Relaxed crystal structures

LiClO4 (Cmcm), relaxed in r2SCAN+rVV10:
{"group": "Cmcm", "cell": {"a": 5.263, "b": 7.877, "c": 6.349}, "sites": [["Li", "4a", 0, 0, 0], ["Cl", "4c", 0, 0.3545, 0.25], ["O", "8f", 0, 0.2523, 0.0631], ["O", "8g", 0.2246, 0.4628, 0.25]]}
